Relaxed crystal structures

Rb3Ca2Br7 (I4/mmm), relaxed in r2SCAN+rVV10:
{"group": "I4/mmm", "cell": {"a": 5.605, "c": 28.168}, "sites": [["Rb", "2a", 0, 0, 0], ["Rb", "4e", 0, 0, 0.1803], ["Ca", "4e", 0, 0, 0.3985], ["Br", "2b", 0, 0, 0.5], ["Br", "4e", 0, 0, 0.2988], ["Br", "8g", 0, 0.5, 0.0964]]}

RbCdBr3 (P63/mmc), relaxed in r2SCAN+rVV10:
{"group": "P6_3/mmc", "cell": {"a": 7.524, "c": 6.631}, "sites": [["Rb", "2d", "1/3", "2/3", 0.75], ["Cd", "2a", 0, 0, 0], ["Br", "6h", 0.1701, 0.3402, 0.25]]}

RbGaBr4 (I41/a), relaxed in r2SCAN+rVV10:
{"group": "I4_1/a", "origin": 2, "cell": {"a": 7.083, "c": 16.661}, "sites": [["Rb", "4b", 0, 0.25, 0.625], ["Ga", "4a", 0, 0.25, 0.125], ["Br", "16f", 0.1329, 0.0114, 0.2041]]}

RbInBr4 (I41/a), relaxed in r2SCAN+rVV10:
{"group": "I4_1/a", "origin": 2, "cell": {"a": 7.318, "c": 16.385}, "sites": [["Rb", "4b", 0, 0.25, 0.625], ["In", "4a", 0, 0.25, 0.125], ["Br", "16f", 0.1561, 1.0079, 0.2101]]}

Rb2HfBr6 (P63mc), relaxed in r2SCAN+rVV10:
{"group": "P6_3mc", "cell": {"a": 7.448, "c": 12.225}, "sites": [["Rb", "2a", 0, 0, 0.11], ["Rb", "2b", "1/3", "2/3", 0.8575], ["Hf", "2b", "1/3", "2/3", 0.2341], ["Br", "6c", 0.1663, 0.8337, 0.3539], ["Br", "6c", 0.4974, 0.5026, 0.1097]]}

Rb2HfBr6 (P-3m1), relaxed in r2SCAN+rVV10:
{"group": "P-3m1", "cell": {"a": 7.419, "c": 6.139}, "sites": [["Rb", "2d", "1/3", "2/3", 0.7552], ["Hf", "1a", 0, 0, 0], ["Br", "6i", 0.1668, 0.8332, 0.2412]]}
